Relaxed structures from a DFT study of an O vacancy near the interface of Hf0.5Zr0.5O2/SiO2 on Si(001)

They can include metastable forms and reference structures, such as a clean host or a free molecule. Learned potentials proposed many of the starting structures, and made any amorphous part.

A reaction's end (H5Hf17O129Si122Zr16, charge +1), relaxed in r2SCAN:
289
Lattice="10.8885 0 0 0 10.8885 0 1.0861 -0.355 38.0228" pbc="T T T"
O 2.865 2.744 0.116
O 8.337 8.122 0.184
Si 4.038 3.876 0.281
Si 9.467 9.292 0.268
Si 1.604 1.749 0.411
Si 2.021 7.078 0.394
Si 4.126 9.406 0.419
Si 7.216 6.988 0.503
Si 7.521 1.819 0.577
Si 9.198 3.596 0.602
Si 0.258 8.178 1.548
Si 2.847 0.072 1.61
Si 8.498 0.041 1.721
Si 5.687 2.808 1.653
Si 3.047 5.483 1.724
Si 5.655 8.216 1.749
Si 8.332 5.404 1.797
Si 0.122 2.785 1.851
Si 4.293 1.398 2.976
Si 9.809 6.814 2.999
Si 1.556 9.554 3.003
Si 1.584 4.174 3.074
Si 4.369 6.819 3.133
Si 7.057 9.59 3.055
Si 9.81 1.313 3.195
Si 6.951 4.123 3.16
Si 5.655 0.049 4.388
Si 8.376 2.726 4.442
Si 2.956 2.757 4.381
Si 0.242 5.511 4.444
Si 2.94 8.208 4.389
Si 8.432 8.185 4.375
Si 0.286 -0.03 4.499
Si 5.676 5.486 4.54
Si 1.639 1.391 5.796
Si 7.012 1.381 5.787
Si 4.284 4.097 5.807
Si 9.764 4.109 5.779
Si 1.6 6.863 5.788
Si 7.091 6.854 5.812
Si 9.768 9.516 5.801
Si 4.316 9.56 5.769
Si 8.396 0.016 7.119
Si 0.249 2.748 7.138
Si 5.672 2.747 7.147
Si 2.947 5.49 7.14
Si 5.697 8.21 7.144
Si 2.986 0.036 7.169
Si 8.429 5.468 7.172
Si 0.241 8.178 7.172
Si 4.354 1.393 8.536
Si 9.756 1.377 8.483
Si 1.603 4.131 8.499
Si 7.039 4.098 8.508
Si 4.333 6.825 8.5
Si 9.784 6.824 8.548
Si 1.609 9.544 8.511
Si 7.066 9.564 8.512
Si 11.098 -0.002 9.841
Si 2.996 2.801 9.848
Si 5.736 0.038 9.883
Si 8.392 2.722 9.862
Si 5.691 5.465 9.871
Si 11.146 5.461 9.895
Si 2.994 8.195 9.87
Si 8.411 8.199 9.888
Si 1.607 1.395 11.09
Si 9.737 4.097 11.204
Si 1.632 6.835 11.237
Si 7.035 6.836 11.232
Si 4.4 9.544 11.216
Si 7.076 1.37 11.299
Si 4.361 4.122 11.283
Si 9.752 9.555 11.283
Si 3.012 0.096 12.418
Si 11.111 2.671 12.455
Si 3.017 5.53 12.626
Si 8.399 5.484 12.573
Si 11.159 8.193 12.597
Si 8.38 -0.022 12.72
Si 5.727 2.743 12.662
Si 5.731 8.192 12.657
Si 1.584 4.054 13.736
Si 1.721 9.617 13.775
Si 4.337 1.319 13.938
Si 9.785 6.83 13.949
Si 9.839 1.34 13.957
Si 7.079 4.138 14.014
Si 4.312 6.921 14.082
Si 7.059 9.493 14.183
Si 2.684 2.517 15.072
Si 10.993 5.203 15.092
Si 0.615 0.198 15.195
Si 8.784 3.004 15.196
Si 3.343 8.786 15.244
Si 5.928 5.757 15.319
Si 5.151 10.416 15.26
Si 8.296 7.85 15.489
O 1.627 1.403 15.646
O 9.896 4.113 15.718
O 7.112 6.772 15.815
H 0.884 5.834 16.184
O 3.139 3.311 16.425
O 8.2 2.255 16.53
O 11.267 10.273 16.613
H 5.413 -0.033 16.663
O 5.228 5.308 16.726
O 2.566 8.675 16.727
O 8.98 8.09 16.985
Si 1.358 9.379 17.564
Si 2.656 3.376 17.956
Si 7.945 2.708 18.051
O 6.513 3.47 18.092
O 1.136 3.976 18.097
O 10.118 5.932 18.078
Si 5.372 4.612 18.156
Si 9.867 7.527 18.224
O 11.302 8.266 18.267
O 9.29 3.499 18.545
O 2.734 1.917 18.634
O 3.868 4.218 18.666
Si 10.58 4.496 18.675
O 2.033 10.265 18.752
O 7.699 1.421 18.969
O 5.966 5.594 19.31
Si 2.116 0.767 19.567
O 9.1 7.783 19.671
O 0.593 1.297 19.902
O 6.779 10.08 20.008
Si 7.619 0.561 20.312
O 10.84 4.682 20.268
O 9.188 0.271 20.712
Si 6.381 5.187 20.819
O 2.91 0.649 20.966
Si 10.512 1.057 21.145
O 7.839 4.573 21.122
H 2.106 3.377 21.233
Hf 6.019 8.763 21.24
Si 9.232 8.023 21.266
O 5.27 4.13 21.434
O 6.317 6.641 21.549
O 7.015 1.308 21.607
O 3.267 5.783 21.666
O 10.323 9.071 21.704
Zr 9.744 4.497 21.853
O 4.148 8.244 21.94
O 10.116 2.432 21.973
O 2.711 3.243 21.98
O 7.845 8.521 22.04
O 9.396 6.62 22.119
Si 3.899 4.407 22.19
O 1.522 7.678 22.179
O 11.395 0.425 22.408
Si 3 7.197 22.404
O 5.598 10.14 22.588
Hf 2.836 0.965 22.944
O 11.302 4.839 23.212
Zr 0.678 9.206 23.213
O 2.591 9.878 23.334
Zr 7.569 6.624 23.353
Hf 6.489 0.896 23.467
O 4.69 1.836 23.476
O 3.797 4.454 23.832
O 6.42 4.989 23.828
Hf 10.442 1.616 24.014
O 8.414 1.976 24.012
O 8.838 4.882 23.96
O 3.326 7.122 24.066
O 5.87 7.581 24.135
Zr 4.479 9.138 24.115
Hf 1.783 3.893 24.333
O 11.457 7.832 24.743
O 10.69 -0.204 24.776
Zr 10.366 6.057 24.819
O 8.69 7.476 24.828
Hf 5.012 5.889 25.045
O 6.074 10.239 24.954
O 3.43 0.433 25.086
Zr 7.471 3.613 25.062
O 10.994 3.045 25.331
O 6.48 1.747 25.438
O 1.299 5.488 25.61
Zr 4.437 2.199 25.679
O 2.638 3.057 26.019
O 5.517 4.03 25.972
O 3.668 8.795 26.029
Hf 2.134 7.333 26.101
O 6.662 6.27 26.35
O 8.573 9.778 26.523
O 3.723 6.037 26.557
O 9.698 5.998 26.675
Zr 6.757 -0.241 26.808
Hf 8.248 7.605 26.844
O 1.224 9.132 26.926
Hf 10.476 10.456 26.854
O 1.396 0.795 26.978
O 7.939 3.75 26.963
Zr 2.964 10.488 26.961
O 9.87 1.479 27.108
O 4.671 0.895 27.317
Hf 0.889 2.726 27.303
O 6.494 8.805 27.611
Zr 6.451 4.936 27.957
O 1.893 6.922 28.128
O 9.905 7.943 28.091
O 7.216 1.174 28.193
O 10.325 3.942 28.272
O 2.187 3.798 28.437
Hf 8.824 2.515 28.463
O 4.849 3.699 28.526
Zr 3.328 5.494 28.602
O 7.956 6.211 28.617
Hf 9.884 5.875 28.853
O 5.177 6.433 28.911
O 10.55 10.354 28.929
O 2.711 9.727 28.958
Zr 11.66 8.531 29.066
Zr 5.554 1.913 29.26
O 0.857 1.896 29.429
O 7.251 3.489 29.469
Hf 5.748 8.351 29.471
O 5.368 10.483 29.666
O 3.681 1.511 29.929
O 11.022 6.939 30.192
O 9.197 1.88 30.345
Hf 2.311 2.97 30.316
O 2.886 5.104 30.481
O 7.354 8.228 30.462
Hf 3.576 10.374 30.588
Zr 10.835 0.5 30.681
O 9.503 4.696 30.809
O 4.39 8.494 30.966
O 11.728 9.378 30.98
O 5.791 2.525 31.312
Zr 7.871 3.268 31.505
O 1.932 0.885 31.669
O 0.998 3.699 31.735
Si 10.528 4.527 32.041
Si 7.675 8.429 32.035
O 3.451 3.363 32.172
O 7.027 4.976 32.154
O 2.362 7.226 32.341
O 9.137 7.869 32.294
Hf 11.127 7.881 32.253
O 9.837 0.142 32.392
O 7.427 9.98 32.393
Si 4.796 2.601 32.608
Zr 2.478 5.19 32.593
O 7.741 1.724 32.725
O 11.182 5.833 32.717
O 3.158 9.848 32.752
O 6.464 7.624 32.855
Si 8.356 0.269 33.033
O 4.245 1.105 32.956
Si 2.72 0.489 33.067
O 9.71 3.614 33.142
O 4.696 5.971 33.061
Hf 4.022 7.974 33.051
Si 6.345 5.972 33.2
O 5.418 3.324 33.926
O 11.169 8.746 34.022
O 1.903 0.799 34.387
O 2.4 5.243 34.541
O 8.211 0.083 34.648
O 7.171 5.86 34.597
Si 9.954 3.457 34.811
O 3.377 7.661 34.901
O 11.483 2.899 35.13
O 8.758 2.528 35.331
O 9.236 7.494 35.324
O 3.461 2.57 35.391
O 9.62 4.936 35.356
Si 1.934 1.975 35.522
Si 5.089 2.823 35.467
Si 10.725 8.177 35.464
O 6.17 1.593 35.62
Si 8.471 6.085 35.568
Si 2.415 6.505 35.561
Si 7.781 1.266 35.666
O 11.794 7.021 35.834
O 5.426 3.846 36.689
O 10.79 9.271 36.687
O 1.861 1.291 36.986
O 2.863 5.934 37.008
O 7.863 6.017 37.068
O 8.151 0.811 37.157
H 5.863 9.617 37.229
H 10.761 3.656 37.288
O 4.132 7.913 37.961

A reaction's end (H5Hf17O129Si122Zr16, charge +1), relaxed in HSE06:
289
Lattice="10.8885 0 0 0 10.8885 0 1.0861 -0.355 38.0228" pbc="T T T"
O 2.864 2.725 0.139
O 8.335 8.111 0.208
Si 4.035 3.854 0.294
Si 9.467 9.274 0.28
Si 1.603 1.731 0.422
Si 2.016 7.068 0.396
Si 4.119 9.396 0.439
Si 7.213 6.979 0.512
Si 7.514 1.807 0.593
Si 9.185 3.578 0.629
Si 2.84 0.06 1.628
Si 0.254 8.161 1.559
Si 8.491 0.023 1.727
Si 5.679 2.791 1.669
Si 3.038 5.468 1.726
Si 8.321 5.392 1.812
Si 5.648 8.201 1.759
Si 0.116 2.766 1.858
Si 4.284 1.385 2.99
Si 9.801 6.801 3.008
Si 1.545 9.54 3.013
Si 1.574 4.162 3.077
Si 4.359 6.803 3.137
Si 7.049 9.577 3.062
Si 9.8 1.297 3.2
Si 6.939 4.111 3.17
Si 5.646 0.035 4.393
Si 2.945 2.748 4.386
Si 8.368 2.712 4.443
Si 0.232 5.496 4.447
Si 2.932 8.195 4.392
Si 8.423 8.173 4.38
Si 5.663 5.473 4.547
Si 0.274 10.845 4.505
Si 1.627 1.38 5.797
Si 7.003 1.37 5.787
Si 4.271 4.086 5.812
Si 9.753 4.096 5.779
Si 7.079 6.843 5.814
Si 1.59 6.851 5.788
Si 4.306 9.548 5.77
Si 9.756 9.504 5.805
Si 8.385 0.006 7.119
Si 0.236 2.737 7.137
Si 5.66 2.735 7.144
Si 2.934 5.481 7.141
Si 5.685 8.2 7.144
Si 2.975 0.025 7.165
Si 8.418 5.456 7.169
Si 0.231 8.166 7.169
Si 4.342 1.382 8.532
Si 9.742 1.369 8.481
Si 1.589 4.122 8.495
Si 7.024 4.088 8.502
Si 4.32 6.818 8.498
Si 9.773 6.813 8.543
Si 1.598 9.534 8.504
Si 7.054 9.554 8.509
Si 11.085 -0.014 9.831
Si 2.984 2.793 9.839
Si 5.724 0.029 9.878
Si 8.375 2.716 9.855
Si 5.678 5.455 9.863
Si 11.133 5.452 9.89
Si 2.981 8.19 9.864
Si 8.398 8.187 9.88
Si 1.593 1.385 11.072
Si 9.716 4.093 11.195
Si 1.619 6.83 11.227
Si 7.02 6.826 11.223
Si 4.388 9.537 11.212
Si 7.06 1.364 11.292
Si 4.348 4.115 11.273
Si 9.739 9.544 11.271
Si 3.002 0.097 12.404
Si 11.09 2.66 12.428
Si 3.006 5.527 12.612
Si 8.381 5.48 12.57
Si 5.719 8.18 12.648
Si 11.143 8.184 12.585
Si 8.366 -0.033 12.701
Si 5.712 2.74 12.654
Si 1.559 4.05 13.696
Si 1.712 9.612 13.75
Si 4.317 1.325 13.93
Si 9.825 1.329 13.932
Si 9.766 6.829 13.944
Si 7.061 4.133 14.011
Si 4.304 6.909 14.076
Si 7.046 9.485 14.164
Si 2.655 2.532 15.05
Si 10.97 5.185 15.064
Si 0.607 0.197 15.162
Si 8.765 2.982 15.178
Si 3.335 8.783 15.213
Si 5.138 10.412 15.23
Si 5.92 5.755 15.331
Si 8.282 7.857 15.489
O 1.607 1.408 15.607
O 9.877 4.092 15.682
O 7.103 6.778 15.8
H 0.864 5.799 16.16
O 3.063 3.366 16.392
O 8.19 2.224 16.511
H 5.403 -0.053 16.636
O 11.265 10.272 16.579
O 2.564 8.68 16.697
O 5.246 5.321 16.754
O 8.95 8.11 16.993
Si 1.353 9.38 17.528
Si 2.609 3.401 17.933
Si 7.918 2.684 18.026
O 6.471 3.412 18.049
O 10.085 5.949 18.039
O 1.094 3.997 18.11
Si 5.356 4.575 18.162
Si 9.858 7.541 18.215
O 11.299 8.266 18.226
O 2.697 1.911 18.536
O 9.239 3.516 18.503
O 3.842 4.205 18.64
Si 10.526 4.513 18.65
O 2.018 10.266 18.72
O 7.7 1.417 18.98
O 5.961 5.492 19.36
Si 2.112 0.784 19.499
O 9.152 7.798 19.693
O 0.607 1.295 19.896
O 6.805 10.058 20.017
O 10.714 4.719 20.243
Si 7.64 0.541 20.315
O 9.217 0.283 20.707
O 2.977 0.658 20.866
Si 6.317 5.126 20.892
Si 10.535 1.075 21.143
O 7.779 4.539 21.247
Hf 6.021 8.732 21.233
Si 9.247 8.012 21.293
O 5.184 4.101 21.505
O 7.043 1.261 21.627
O 6.288 6.609 21.567
O 3.175 5.714 21.755
O 10.298 9.069 21.802
Zr 9.726 4.495 21.856
O 4.16 8.197 21.917
O 10.13 2.428 22.009
O 7.836 8.474 22.033
O 9.397 6.602 22.137
O 1.551 7.728 22.175
O 2.677 3.147 22.337
Si 3.804 4.323 22.284
O 11.423 0.447 22.398
Si 3.003 7.175 22.409
O 5.604 10.106 22.595
Hf 2.918 1.044 22.783
O 11.247 4.83 23.229
Zr 0.744 9.247 23.212
Zr 7.559 6.595 23.345
O 2.669 9.955 23.285
Hf 6.521 0.851 23.489
O 4.742 1.774 23.486
H 1.556 1.926 23.913
O 3.825 4.54 23.938
O 6.423 4.988 23.876
Hf 10.368 1.599 24.026
O 8.401 1.932 24.041
O 8.825 4.88 23.996
O 3.33 7.177 24.075
O 5.877 7.576 24.137
Zr 4.486 9.129 24.107
Hf 1.794 3.937 24.319
O 11.466 7.87 24.727
O 10.666 -0.205 24.771
Zr 10.364 6.092 24.78
O 8.679 7.457 24.818
O 6.065 10.234 24.982
Zr 7.452 3.626 25.09
Hf 5.019 5.906 25.075
O 3.418 0.485 25.152
O 10.995 3.029 25.288
O 6.479 1.76 25.438
O 1.34 5.524 25.522
Zr 4.454 2.179 25.697
O 2.625 3.031 25.96
O 5.533 4.039 26.026
O 3.658 8.828 26.018
Hf 2.139 7.364 26.098
O 6.678 6.272 26.381
O 8.566 9.787 26.529
O 3.722 6.079 26.578
O 9.76 6.026 26.654
Zr 6.757 -0.249 26.833
Hf 8.264 7.599 26.839
O 1.234 9.147 26.933
Hf 10.477 10.455 26.862
O 1.387 0.79 26.983
O 7.949 3.764 26.97
Zr 2.967 10.508 26.961
O 9.876 1.486 27.097
O 4.685 0.916 27.337
Hf 0.898 2.719 27.293
O 6.508 8.809 27.622
Zr 6.466 4.94 27.973
O 1.881 6.918 28.12
O 9.922 7.959 28.084
O 7.22 1.182 28.193
O 10.343 3.943 28.252
O 2.221 3.793 28.402
Hf 8.834 2.52 28.461
O 4.872 3.713 28.566
Zr 3.333 5.503 28.593
O 7.993 6.205 28.602
Hf 9.921 5.887 28.829
O 5.183 6.432 28.915
O 10.565 10.361 28.929
O 2.717 9.733 28.962
Zr 11.669 8.542 29.064
Zr 5.57 1.925 29.268
O 0.878 1.906 29.425
O 7.271 3.487 29.476
Hf 5.76 8.353 29.479
O 5.377 10.481 29.654
O 3.707 1.521 29.937
O 11.031 6.956 30.18
O 9.218 1.878 30.333
Hf 2.333 2.985 30.3
O 2.863 5.114 30.456
O 7.365 8.237 30.467
Hf 3.592 10.383 30.585
Zr 10.851 0.507 30.672
O 9.533 4.674 30.816
O 4.408 8.508 30.972
O 11.725 9.382 30.969
O 5.822 2.517 31.318
Zr 7.896 3.271 31.503
O 1.941 0.88 31.66
O 1.034 3.696 31.741
Si 10.561 4.516 32.045
Si 7.7 8.434 32.035
O 3.49 3.396 32.138
O 7.052 4.963 32.171
Hf 11.143 7.883 32.249
O 2.387 7.229 32.34
O 9.158 7.871 32.285
O 9.86 0.149 32.374
O 7.458 9.983 32.4
Si 4.812 2.61 32.6
Zr 2.5 5.202 32.581
O 7.785 1.732 32.711
O 11.217 5.832 32.693
O 3.179 9.859 32.748
O 4.241 1.124 32.943
O 6.495 7.624 32.853
Si 8.388 0.276 33.027
Si 2.726 0.495 33.061
O 4.725 5.986 33.053
Hf 4.043 7.98 33.054
O 9.753 3.617 33.157
Si 6.372 5.975 33.202
O 5.416 3.319 33.931
O 11.17 8.737 34.024
O 1.911 0.804 34.38
O 2.426 5.258 34.519
O 8.24 0.094 34.641
O 7.188 5.867 34.602
Si 9.979 3.456 34.825
O 3.401 7.666 34.9
O 11.504 2.897 35.156
O 8.785 2.523 35.332
O 9.255 7.482 35.335
O 3.476 2.549 35.402
O 9.628 4.928 35.37
Si 1.949 1.962 35.532
Si 5.101 2.808 35.471
Si 10.74 8.168 35.468
O 6.194 1.59 35.605
Si 8.483 6.08 35.579
Si 2.439 6.509 35.551
Si 7.804 1.268 35.665
O 11.819 7.02 35.821
O 5.43 3.815 36.705
O 10.799 9.248 36.701
O 1.877 1.268 36.989
O 2.875 5.939 37
O 7.87 6.015 37.074
O 8.156 0.822 37.16
H 5.852 9.61 37.249
H 10.734 3.633 37.309
O 4.121 7.911 37.983

A reaction's end (H5Hf17O129Si122Zr16, charge +1), relaxed in HSE06:
289
Lattice="10.8885 0 0 0 10.8885 0 1.0861 -0.355 38.0228" pbc="T T T"
O 2.863 2.726 0.14
O 8.333 8.111 0.213
Si 4.033 3.857 0.294
Si 9.466 9.274 0.289
Si 1.605 1.731 0.429
Si 2.014 7.065 0.401
Si 4.115 9.394 0.433
Si 7.213 6.977 0.519
Si 7.515 1.808 0.601
Si 9.186 3.58 0.63
Si 2.842 0.059 1.627
Si 0.254 8.162 1.562
Si 8.492 0.025 1.732
Si 5.678 2.795 1.668
Si 3.039 5.469 1.729
Si 8.323 5.393 1.815
Si 5.646 8.204 1.756
Si 0.116 2.77 1.86
Si 4.284 1.388 2.987
Si 9.801 6.804 3.009
Si 1.546 9.543 3.011
Si 1.574 4.165 3.077
Si 4.359 6.807 3.136
Si 7.046 9.579 3.06
Si 9.801 1.301 3.201
Si 6.939 4.114 3.169
Si 5.646 0.039 4.389
Si 8.367 2.716 4.44
Si 2.944 2.751 4.381
Si 0.233 5.5 4.445
Si 2.932 8.199 4.388
Si 8.422 8.177 4.377
Si 0.276 -0.04 4.502
Si 5.663 5.478 4.544
Si 1.627 1.385 5.793
Si 7.002 1.374 5.782
Si 4.269 4.091 5.805
Si 9.752 4.102 5.774
Si 7.079 6.848 5.81
Si 1.59 6.857 5.783
Si 9.755 9.509 5.799
Si 4.305 9.553 5.764
Si 8.385 0.012 7.111
Si 0.236 2.743 7.13
Si 5.659 2.741 7.136
Si 2.934 5.487 7.133
Si 5.685 8.206 7.137
Si 2.975 0.031 7.158
Si 8.417 5.462 7.162
Si 0.23 8.172 7.161
Si 4.341 1.389 8.522
Si 9.74 1.377 8.472
Si 1.587 4.13 8.485
Si 7.022 4.096 8.491
Si 4.319 6.825 8.489
Si 9.772 6.821 8.534
Si 1.596 9.542 8.494
Si 7.055 9.561 8.499
Si 11.083 -0.006 9.819
Si 8.372 2.725 9.843
Si 2.984 2.802 9.825
Si 5.725 0.037 9.865
Si 5.677 5.463 9.852
Si 11.131 5.46 9.878
Si 2.98 8.199 9.853
Si 8.397 8.194 9.869
Si 1.591 1.396 11.055
Si 9.711 4.106 11.18
Si 1.617 6.84 11.213
Si 7.02 6.833 11.211
Si 4.39 9.546 11.196
Si 7.058 1.374 11.279
Si 4.347 4.122 11.26
Si 9.736 9.553 11.256
Si 3.007 0.112 12.38
Si 11.084 2.671 12.405
Si 5.711 2.751 12.643
Si 3.004 5.535 12.593
Si 8.379 5.491 12.562
Si 5.719 8.188 12.632
Si 11.139 8.194 12.569
Si 8.362 -0.023 12.685
Si 1.55 4.064 13.671
Si 1.715 9.626 13.716
Si 4.314 1.337 13.914
Si 9.82 1.343 13.909
Si 9.762 6.845 13.934
Si 7.061 4.142 14.003
Si 4.305 6.913 14.054
Si 7.041 9.498 14.147
Si 2.647 2.55 15.023
Si 10.968 5.199 15.047
Si 0.608 0.21 15.123
Si 8.767 2.991 15.168
Si 3.334 8.786 15.175
Si 5.131 10.421 15.211
Si 5.918 5.764 15.321
Si 8.274 7.876 15.477
O 1.603 1.422 15.583
O 9.879 4.103 15.665
O 7.098 6.792 15.784
H 0.865 5.814 16.139
O 3.051 3.412 16.35
O 8.203 2.232 16.506
O 11.251 10.265 16.524
H 5.392 -0.05 16.619
O 2.553 8.665 16.649
O 5.249 5.335 16.748
O 8.929 8.141 16.984
Si 1.343 9.374 17.47
Si 2.594 3.438 17.891
Si 7.929 2.7 18.018
O 6.477 3.42 18.033
O 10.052 5.972 18.011
O 1.091 4.058 18.075
Si 5.361 4.58 18.152
Si 9.848 7.564 18.195
O 11.297 8.267 18.183
O 2.618 1.934 18.451
O 9.245 3.54 18.492
O 3.845 4.196 18.62
Si 10.521 4.55 18.63
O 2.009 10.274 18.644
O 7.723 1.44 18.985
Si 2.04 0.8 19.407
O 5.97 5.497 19.351
O 9.179 7.833 19.686
O 11.401 1.25 19.8
O 6.774 10.094 20.007
O 10.73 4.764 20.218
Si 7.6 0.577 20.324
O 9.156 0.272 20.765
O 2.898 0.712 20.77
Si 6.352 5.145 20.881
Si 10.501 1.07 21.1
O 7.817 4.576 21.238
Hf 6.063 8.742 21.228
Si 9.292 8.03 21.288
O 5.233 4.114 21.505
O 6.965 1.32 21.607
O 6.303 6.624 21.564
O 3.246 5.766 21.734
Zr 9.769 4.507 21.846
O 10.342 9.08 21.816
O 10.133 2.443 21.935
O 4.197 8.248 21.95
O 7.876 8.479 22.017
O 9.438 6.618 22.125
O 1.602 7.772 22.181
O 11.444 0.459 22.333
O 2.719 3.204 22.27
Si 3.85 4.366 22.268
Si 3.046 7.204 22.416
O 5.729 10.08 22.634
Hf 2.805 1.133 22.674
O 11.288 4.861 23.216
Zr 0.795 9.283 23.219
Zr 7.605 6.602 23.332
O 2.719 10.044 23.311
Hf 6.505 0.907 23.487
O 4.66 1.715 23.574
O 3.856 4.549 23.92
O 6.466 4.999 23.885
Hf 10.478 1.639 23.978
O 8.433 2.012 24.005
O 8.874 4.908 23.984
O 3.359 7.196 24.085
Zr 4.519 9.127 24.084
O 5.909 7.586 24.151
Hf 1.809 3.869 24.255
O 11.498 7.908 24.736
O 10.785 -0.148 24.785
Zr 10.419 6.103 24.785
O 8.702 7.47 24.813
O 5.95 10.316 25.029
H 2.309 0.948 25.122
Zr 7.529 3.641 25.073
Hf 5.04 5.914 25.067
O 3.199 0.583 25.295
O 11.015 3.049 25.32
O 6.511 1.803 25.426
O 1.345 5.545 25.549
Zr 4.498 2.263 25.734
O 2.657 3.071 25.975
O 5.545 4.057 26.028
O 3.646 8.912 26.029
Hf 2.157 7.367 26.108
O 6.691 6.278 26.388
O 8.581 9.806 26.503
O 3.759 6.117 26.588
O 9.75 6.033 26.657
Zr 6.759 -0.245 26.845
Hf 8.276 7.597 26.825
Hf 10.489 10.478 26.867
O 7.955 3.759 26.985
O 1.242 9.155 26.994
O 1.42 0.801 27.089
O 9.899 1.498 27.12
Zr 2.968 10.467 27.163
O 4.718 0.907 27.311
Hf 0.899 2.749 27.281
O 6.534 8.811 27.635
Zr 6.474 4.94 27.967
O 1.901 6.932 28.143
O 9.908 7.951 28.106
O 7.23 1.181 28.198
O 10.348 3.947 28.267
O 2.217 3.797 28.421
Hf 8.843 2.522 28.475
O 4.875 3.688 28.532
Zr 3.329 5.507 28.6
O 7.982 6.202 28.616
Hf 9.906 5.88 28.834
O 5.185 6.422 28.935
O 10.551 10.362 28.936
Zr 11.631 8.529 29.097
O 2.693 9.712 29.079
Zr 5.58 1.933 29.263
O 0.854 1.916 29.474
O 7.264 3.482 29.485
Hf 5.786 8.331 29.49
O 5.383 10.462 29.634
O 3.708 1.504 29.921
O 11.02 6.927 30.195
Hf 2.329 2.971 30.307
O 9.193 1.867 30.351
O 2.89 5.101 30.469
O 7.384 8.222 30.49
Zr 10.836 0.499 30.689
Hf 3.651 10.389 30.655
O 9.524 4.656 30.829
O 4.457 8.513 31.009
O 11.642 9.364 30.999
O 5.81 2.507 31.315
Zr 7.89 3.256 31.514
O 1.943 0.846 31.673
O 1.036 3.693 31.75
Si 10.556 4.5 32.054
Si 7.697 8.42 32.062
O 3.476 3.368 32.157
O 7.048 4.951 32.182
O 2.389 7.214 32.345
O 9.147 7.845 32.329
Hf 11.128 7.862 32.278
O 9.852 0.168 32.404
O 7.457 9.971 32.414
Si 4.805 2.588 32.602
Zr 2.494 5.185 32.588
O 7.755 1.722 32.73
O 11.211 5.812 32.711
O 3.174 9.833 32.778
O 4.24 1.086 32.913
O 6.489 7.611 32.875
Si 8.376 0.274 33.045
Si 2.715 0.47 33.078
O 4.725 5.963 33.072
Hf 4.045 7.953 33.074
O 9.75 3.595 33.165
Si 6.372 5.959 33.217
O 5.412 3.289 33.933
O 11.172 8.73 34.042
O 1.91 0.79 34.396
O 2.421 5.245 34.528
O 7.189 5.851 34.615
O 8.227 0.083 34.657
Si 9.974 3.442 34.833
O 3.398 7.649 34.917
O 11.5 2.884 35.163
O 8.778 2.513 35.343
O 9.254 7.472 35.348
O 3.472 2.537 35.404
O 9.628 4.917 35.375
Si 1.944 1.954 35.543
Si 5.096 2.797 35.478
Si 10.739 8.159 35.484
O 6.186 1.579 35.625
Si 8.485 6.068 35.589
Si 2.433 6.493 35.564
Si 7.797 1.259 35.68
O 11.815 7.008 35.836
O 5.424 3.815 36.703
O 10.8 9.244 36.71
O 1.874 1.264 37
O 2.87 5.924 37.012
O 7.872 6.004 37.083
O 8.154 0.813 37.173
H 5.846 9.606 37.241
H 10.735 3.635 37.311
O 4.117 7.908 37.98
